Relaxed structures: GaAs/In0.125Al0.5Ga0.375As0.6875Sb0.3125 on GaAs(001)

Each layer is strained to the substrate's lattice, and an alloy is one quasirandom cell.

Bulk In0.125Al0.5Ga0.375As0.6875Sb0.3125, strained in its (001) plane (8 Al, 11 As, 6 Ga, 2 In and 5 Sb atoms), relaxed in r2SCAN+rVV10:
32
Lattice="7.9917 0 0 0 7.9917 0 0 0 12.1095" pbc="T T T"
In 3.922 0.008 0.643
Al 3.975 4.029 0.738
Al 0.108 7.847 0.738
Al 0.011 4.102 0.834
As 2.015 4.051 2.233
As 5.969 4.094 2.232
As 1.926 7.922 2.317
Sb 6.075 7.96 2.315
Al 1.954 2.012 3.579
Al 6.035 2.147 3.691
Al 1.979 5.961 3.793
Ga 5.99 5.933 3.906
Sb 3.962 1.93 5.212
As 3.948 6.006 5.23
Sb 0.039 2.053 5.341
As 0.028 5.936 5.323
Ga 0.077 7.894 6.801
Ga 3.909 7.865 6.777
Al 0.009 4.103 6.938
In 3.993 4.059 6.916
As 2.01 7.938 8.325
Sb 5.974 7.949 8.341
As 1.906 4.035 8.421
As 6.086 4.048 8.442
Al 2.049 1.997 9.727
Ga 1.989 5.983 9.848
Ga 5.939 2.075 9.85
Ga 6.025 5.93 9.966
As 3.95 2.14 11.257
As 3.969 5.886 11.272
Sb 0.031 1.997 11.387
As 0.048 5.955 11.358

A superlattice of the two layers (14 Al, 40 As, 31 Ga, 3 In and 8 Sb atoms), relaxed in r2SCAN:
96
Lattice="7.9917 0 0 0 7.9917 0 0 0 35.1167" pbc="T T T"
Ga 0.021 4.085 0.748
Ga 3.968 4.06 0.733
Ga 4 7.906 0.682
Ga 7.983 7.895 0.663
As 5.988 4.027 2.119
As 1.991 7.955 2.093
As 5.996 7.953 2.098
As 1.998 4.032 2.165
Ga 1.993 1.982 3.501
Ga 5.995 1.992 3.489
Ga 1.999 6.009 3.574
Ga 5.99 5.994 3.557
As 3.997 1.991 4.914
As 7.987 1.991 4.921
As 3.999 6 4.967
As 7.987 5.997 4.965
Ga 3.995 3.985 6.348
Ga 3.998 0.011 6.354
Ga 7.988 0.007 6.358
Ga 7.991 3.986 6.351
As 2 0.005 7.762
As 5.99 0.006 7.763
As 1.999 3.989 7.766
As 5.992 3.989 7.766
Ga 2 1.994 9.179
Ga 5.992 1.992 9.177
Ga 2.001 5.997 9.173
Ga 5.99 5.999 9.171
As 3.999 1.991 10.591
As 7.989 1.984 10.581
As 3.998 5.999 10.597
As 7.989 6.008 10.581
Ga 0.002 0.003 12.02
Ga 3.994 0.004 12.021
Ga 4.007 3.99 11.995
Ga 7.984 3.994 11.958
As 1.998 0.009 13.446
As 5.995 0.008 13.441
As 1.982 3.987 13.356
As 6.015 3.987 13.399
Ga 1.982 2.045 14.828
Ga 1.989 5.949 14.789
Ga 6.007 5.977 14.817
Ga 6.012 2.015 14.855
As 3.985 2.117 16.229
As 3.984 5.882 16.179
As 0.018 5.958 16.236
As 0.015 2.025 16.3
Al 0.095 7.957 17.621
Al 7.985 4.025 17.744
In 3.909 7.973 17.682
Al 3.999 4.027 17.753
As 1.988 4.042 19.169
As 5.997 4.073 19.208
As 1.867 7.937 19.268
Sb 6.108 7.971 19.27
Al 1.946 2.019 20.534
Al 6.037 2.138 20.666
Al 1.951 5.96 20.724
Ga 6.023 5.933 20.847
As 3.949 6.011 22.138
Sb 3.954 1.93 22.162
Sb 0.043 2.055 22.304
As 0.035 5.935 22.286
Ga 3.908 7.857 23.71
In 3.992 4.074 23.847
Ga 0.082 7.895 23.753
Al 0.013 4.103 23.893
As 2.015 7.937 25.265
Sb 5.973 7.948 25.278
As 1.912 4.037 25.365
As 6.084 4.05 25.381
Al 2.051 1.995 26.665
Ga 5.942 2.076 26.786
Ga 1.989 5.988 26.786
Ga 6.031 5.932 26.904
As 3.951 2.14 28.186
As 3.971 5.887 28.197
Sb 0.035 1.99 28.33
As 0.053 5.967 28.301
In 3.928 0.007 29.671
Al 3.967 4.031 29.763
Al 0.106 7.849 29.812
Al 0.025 4.107 29.871
As 5.965 4.099 31.229
As 2.025 4.054 31.278
As 1.953 7.918 31.363
Sb 6.053 7.954 31.372
Al 1.98 2.008 32.616
Al 6.006 2.174 32.695
Al 2.009 5.963 32.846
Ga 5.965 5.899 32.932
Sb 0.019 2.038 34.308
Sb 3.973 2.013 34.277
As 0.014 5.947 34.304
As 3.965 5.957 34.336
